Relaxed structures: Cmcm TlI(010) on Fd-3m Si(111)

4 cells of TlI(010) on 7 of Si(111), with [20-1] along [2-31]; the film is strained by −2.6% and −4.2% in the plane and +1.8% along its normal. The learned potential PET-MAD placed the film on the substrate, for up to three pairs of terminations. DFT then relaxed up to 6 Å on each side of the interface, with the rest of the substrate held and the rest of the film rigid, and the same atoms of each slab alone.

The interface (7 H, 24 I, 112 Si and 24 Tl atoms), relaxed in r2SCAN+rVV10:
167
Lattice="-1.9202 9.9774 0 -7.6806 -6.6516 0 0 0 57.6" pbc="T T F"
H -5.749 -3.32 6.577
H -7.669 0.006 6.577
H -3.829 0.006 6.577
H -9.589 3.332 6.577
H -5.749 3.332 6.577
H -1.909 3.332 6.577
H -3.829 6.657 6.577
Si -5.752 -3.322 8.07
Si -7.672 0.004 8.07
Si -3.832 0.004 8.07
Si -9.592 3.33 8.07
Si -5.752 3.33 8.07
Si -1.911 3.33 8.07
Si -3.832 6.655 8.07
Si -7.673 -2.215 8.826
Si -3.833 -2.215 8.826
Si -5.753 1.111 8.826
Si -1.913 1.111 8.826
Si -7.673 4.437 8.826
Si -3.833 4.437 8.826
Si -1.912 7.763 8.826
Si -7.671 -2.214 11.175
Si -3.831 -2.214 11.175
Si -5.751 1.112 11.175
Si -1.911 1.112 11.175
Si -7.671 4.438 11.175
Si -3.831 4.438 11.175
Si -1.911 7.764 11.175
Si -7.671 -4.431 11.955
Si -5.751 -1.106 11.955
Si -1.911 -1.106 11.955
Si -7.671 2.22 11.955
Si -3.831 2.22 11.955
Si -5.751 5.546 11.955
Si -1.91 5.546 11.955
Si -7.681 -4.434 14.302
Si -5.76 -1.109 14.302
Si -1.92 -1.109 14.302
Si -7.681 2.217 14.302
Si -3.84 2.217 14.302
Si -5.76 5.543 14.302
Si -1.92 5.543 14.302
Si -5.76 -3.326 15.086
Si -7.681 0 15.086
Si -3.84 0 15.086
Si 0 0 15.086
Si -5.76 3.326 15.086
Si -1.92 3.326 15.086
Si -3.84 6.652 15.086
Si -5.76 -3.326 17.437
Si -7.681 0 17.437
Si -3.84 0 17.437
Si 0 0 17.437
Si -5.76 3.326 17.437
Si -1.92 3.326 17.437
Si -3.84 6.652 17.437
Si -7.681 -2.217 18.221
Si -3.84 -2.217 18.221
Si -5.76 1.109 18.221
Si -1.92 1.109 18.221
Si -7.681 4.434 18.221
Si -3.84 4.434 18.221
Si -1.92 7.76 18.221
Si -7.681 -2.217 20.573
Si -3.84 -2.217 20.573
Si -5.76 1.109 20.573
Si -1.92 1.109 20.573
Si -7.681 4.434 20.573
Si -3.84 4.434 20.573
Si -1.92 7.76 20.573
Si -7.681 -4.434 21.357
Si -5.76 -1.109 21.357
Si -1.92 -1.109 21.357
Si -7.681 2.217 21.357
Si -3.84 2.217 21.357
Si -5.76 5.543 21.357
Si -1.92 5.543 21.357
Si -7.681 -4.434 23.709
Si -5.76 -1.109 23.709
Si -1.92 -1.109 23.709
Si -7.681 2.217 23.709
Si -3.84 2.217 23.709
Si -5.76 5.543 23.709
Si -1.92 5.543 23.709
Si -5.76 -3.326 24.492
Si -7.681 0 24.492
Si -3.84 0 24.492
Si 0 0 24.492
Si -5.76 3.326 24.492
Si -1.92 3.326 24.492
Si -3.84 6.652 24.492
Si -7.671 -0.019 26.845
Si -5.756 3.326 26.841
Si -3.844 6.651 26.843
Si -5.77 -3.323 26.865
Si -3.828 0.003 26.852
Si -0.011 0.015 26.851
Si -1.926 3.32 26.875
Si -3.839 -2.214 27.625
Si -5.755 1.106 27.603
Si -7.677 4.424 27.626
Si -3.848 4.441 27.643
Si -1.911 7.762 27.568
Si -7.693 -2.224 27.674
Si -1.925 1.104 27.688
Si -1.943 7.746 29.913
Si -3.807 -2.145 29.988
Si -5.689 1.097 29.953
Si -3.797 4.437 30.018
Si -7.743 4.468 29.993
Si -7.687 -2.216 30.06
Si -1.897 1.127 30.081
Si -7.651 2.189 30.589
Si -5.772 5.575 30.62
Si -5.753 -1.099 30.741
Si -1.865 -1.105 30.792
Si -3.832 2.232 30.796
Si -1.914 5.585 30.786
Si -7.685 -4.413 30.878
I -7.489 1.904 33.181
I -6.059 5.782 33.208
Tl -2.941 7.163 33.18
Tl -5.855 -1.173 33.636
Tl -7.622 -5.257 33.735
Tl -4.038 2.913 33.67
I -2.867 0.016 34.439
I -1.184 4.309 34.466
I -2.988 7.161 37.041
I -4.58 3.007 37.246
I -7.169 -5.321 37.311
I -5.87 -1.165 37.365
Tl -2.714 0.117 37.743
Tl -1.361 4.218 37.755
Tl -7.612 1.69 37.977
Tl -6.038 5.964 37.983
Tl -6.587 -3.239 40.471
Tl -5.147 0.918 40.471
Tl -3.707 5.075 40.471
Tl -2.267 9.232 40.471
I -3.465 -1.993 40.97
I -8.266 -0.33 40.97
I -2.025 2.164 40.97
I -6.826 3.827 40.97
I -6.585 -3.233 43.824
I -5.145 0.924 43.824
I -3.705 5.081 43.824
I -2.265 9.238 43.824
Tl -3.466 -1.987 44.324
Tl -8.266 -0.324 44.324
Tl -2.026 2.171 44.324
Tl -6.826 3.833 44.324
Tl -7.309 -5.31 46.999
Tl -5.868 -1.152 46.999
Tl -4.428 3.005 46.999
Tl -2.988 7.162 46.999
I -2.748 0.093 47.525
I -7.549 1.756 47.525
I -1.308 4.25 47.525
I -6.109 5.913 47.525
I -7.311 -5.309 50.343
I -5.871 -1.152 50.343
I -4.431 3.005 50.343
I -2.991 7.163 50.343
Tl -2.749 0.092 50.865
Tl -7.549 1.755 50.865
Tl -1.309 4.249 50.865
Tl -6.109 5.912 50.865

The strained slab of Cmcm TlI(010) alone (24 I and 24 Tl atoms), relaxed in r2SCAN+rVV10:
48
Lattice="-1.9202 9.9774 0 -7.6806 -6.6516 0 0 0 30.24" pbc="T T F"
Tl -7.314 -5.328 6.652
Tl -5.874 -1.171 6.652
Tl -4.434 2.987 6.652
Tl -2.993 7.144 6.652
I -2.754 0.079 7.174
I -7.554 1.742 7.174
I -1.314 4.237 7.174
I -6.114 5.9 7.174
I -7.311 -5.329 9.989
I -5.871 -1.172 9.989
I -4.431 2.985 9.989
I -2.991 7.143 9.989
Tl -2.754 0.076 10.515
Tl -7.555 1.739 10.515
Tl -1.314 4.234 10.515
Tl -6.115 5.896 10.515
Tl -6.592 -3.252 13.194
Tl -5.152 0.905 13.194
Tl -3.712 5.062 13.194
Tl -2.272 9.22 13.194
I -3.47 -2.006 13.692
I -8.27 -0.343 13.692
I -2.03 2.152 13.692
I -6.83 3.815 13.692
I -6.59 -3.246 16.547
I -5.15 0.911 16.547
I -3.709 5.068 16.547
I -2.269 9.226 16.547
Tl -3.471 -2 17.047
Tl -8.271 -0.337 17.047
Tl -2.03 2.158 17.047
Tl -6.831 3.821 17.047
Tl -7.313 -5.323 19.722
Tl -5.873 -1.165 19.722
Tl -4.433 2.992 19.722
Tl -2.993 7.149 19.722
I -2.753 0.08 20.248
I -7.553 1.743 20.248
I -1.313 4.237 20.248
I -6.113 5.9 20.248
I -7.316 -5.322 23.066
I -5.876 -1.165 23.066
I -4.436 2.993 23.066
I -2.995 7.15 23.066
Tl -2.754 0.079 23.588
Tl -7.554 1.742 23.588
Tl -1.313 4.237 23.588
Tl -6.114 5.899 23.588
